Relaxed structures: Si0.21875Ge0.78125/Si0.75Ge0.25 on Si0.21875Ge0.78125(001)

Each layer is strained to the substrate's lattice, and an alloy is one quasirandom cell.

Bulk Si0.75Ge0.25, strained in its (001) plane (8 Ge and 24 Si atoms), relaxed in r2SCAN+rVV10:
32
Lattice="7.9224 0 0 0 7.9224 0 0 0 10.7734" pbc="T T T"
Si 3.938 3.958 0.647
Si 0.003 0.008 0.679
Si 3.957 0.004 0.674
Si 0.024 3.955 0.652
Si 5.934 0.025 1.997
Ge 5.938 3.935 1.988
Si 1.984 3.964 2.001
Si 1.988 7.92 2.009
Si 2.009 1.98 3.323
Si 1.984 5.943 3.346
Si 5.913 1.96 3.35
Ge 5.937 5.964 3.374
Ge 0.004 1.971 4.666
Si 3.956 1.998 4.687
Si 0.032 5.948 4.694
Si 3.928 5.925 4.714
Si 3.936 3.955 6.039
Ge 3.956 0.007 6.067
Ge 0.027 3.979 6.059
Ge 0.005 7.902 6.089
Si 1.985 0.024 7.438
Si 2.009 3.936 7.415
Ge 5.912 3.965 7.432
Si 5.937 7.919 7.454
Si 1.985 1.98 8.763
Si 5.939 1.96 8.788
Ge 1.99 5.942 8.77
Si 5.935 5.963 8.797
Si 0.01 1.978 10.099
Si 3.952 1.974 10.104
Si 3.98 5.949 10.132
Si 7.906 5.946 10.126

A superlattice of the two layers (47 Ge and 49 Si atoms), relaxed in r2SCAN:
96
Lattice="7.9224 0 0 0 7.9224 0 0 0 32.9412" pbc="T T T"
Si 3.946 0.002 0.709
Ge 0.009 3.99 0.669
Ge 3.953 3.955 0.655
Ge 0.017 7.89 0.725
Si 5.917 7.919 2.046
Ge 1.983 3.985 2.099
Ge 5.941 3.961 2.076
Si 2.008 7.9 2.091
Ge 5.966 1.94 3.465
Ge 1.957 1.952 3.472
Si 1.993 5.97 3.455
Ge 5.929 5.979 3.456
Ge 0.03 5.959 4.839
Si 0.002 1.964 4.863
Ge 3.96 1.968 4.871
Ge 3.931 5.956 4.87
Ge 0.002 3.938 6.238
Ge 0.031 0.025 6.273
Ge 3.931 0.006 6.313
Ge 3.958 3.957 6.274
Si 1.97 0.011 7.686
Ge 5.953 0.007 7.683
Ge 1.974 3.95 7.69
Ge 5.947 3.956 7.687
Ge 1.955 1.944 9.104
Ge 5.965 1.974 9.128
Ge 1.978 5.977 9.069
Ge 5.942 5.95 9.095
Ge 3.951 1.943 10.529
Si 0.008 1.967 10.505
Ge 0.003 5.956 10.497
Ge 3.955 5.981 10.52
Ge 0 0.025 11.921
Si 3.959 0.001 11.949
Ge 0.011 3.937 11.869
Ge 3.948 3.962 11.905
Si 5.924 0.01 13.281
Ge 1.967 3.983 13.326
Ge 5.952 3.951 13.293
Si 1.996 7.906 13.287
Ge 1.956 1.941 14.687
Ge 5.964 1.948 14.704
Si 1.974 5.984 14.661
Ge 5.947 5.973 14.666
Si 0.01 1.961 16.095
Ge 3.949 1.969 16.102
Ge 0.031 5.966 16.078
Ge 3.928 5.957 16.06
Si 0.036 3.939 17.405
Si 3.925 3.973 17.424
Si 0.007 0.027 17.468
Si 3.953 7.914 17.466
Ge 5.942 3.945 18.742
Si 1.988 0 18.797
Si 5.933 0.016 18.774
Si 1.979 3.962 18.779
Si 2.011 1.982 20.107
Si 5.909 1.965 20.112
Si 1.979 5.941 20.126
Ge 5.943 5.96 20.154
Ge 7.921 1.973 21.439
Si 3.961 2.001 21.465
Si 0.032 5.947 21.48
Si 3.928 5.922 21.491
Ge 3.959 0.007 22.846
Ge 0.026 3.977 22.842
Si 3.938 3.955 22.819
Ge 0.003 7.904 22.87
Si 1.986 0.025 24.221
Si 2.011 3.935 24.196
Ge 5.912 3.965 24.216
Si 5.938 7.919 24.241
Si 1.986 1.982 25.547
Si 5.939 1.961 25.574
Ge 1.99 5.94 25.554
Si 5.936 5.961 25.584
Si 0.012 1.982 26.886
Si 3.952 1.974 26.89
Si 3.981 5.947 26.919
Si 7.906 5.94 26.915
Si 0.005 0.009 28.229
Si 3.957 0.005 28.23
Si 0.023 3.953 28.228
Si 3.939 3.956 28.212
Si 5.939 0.029 29.543
Ge 5.932 3.93 29.568
Si 1.992 3.963 29.573
Si 1.985 7.919 29.561
Si 5.913 1.941 30.926
Si 2.011 1.969 30.885
Si 1.988 5.952 30.908
Ge 5.935 5.98 30.93
Ge 0.014 1.963 32.239
Si 0.03 5.956 32.248
Si 3.949 1.938 32.261
Si 3.932 5.98 32.281
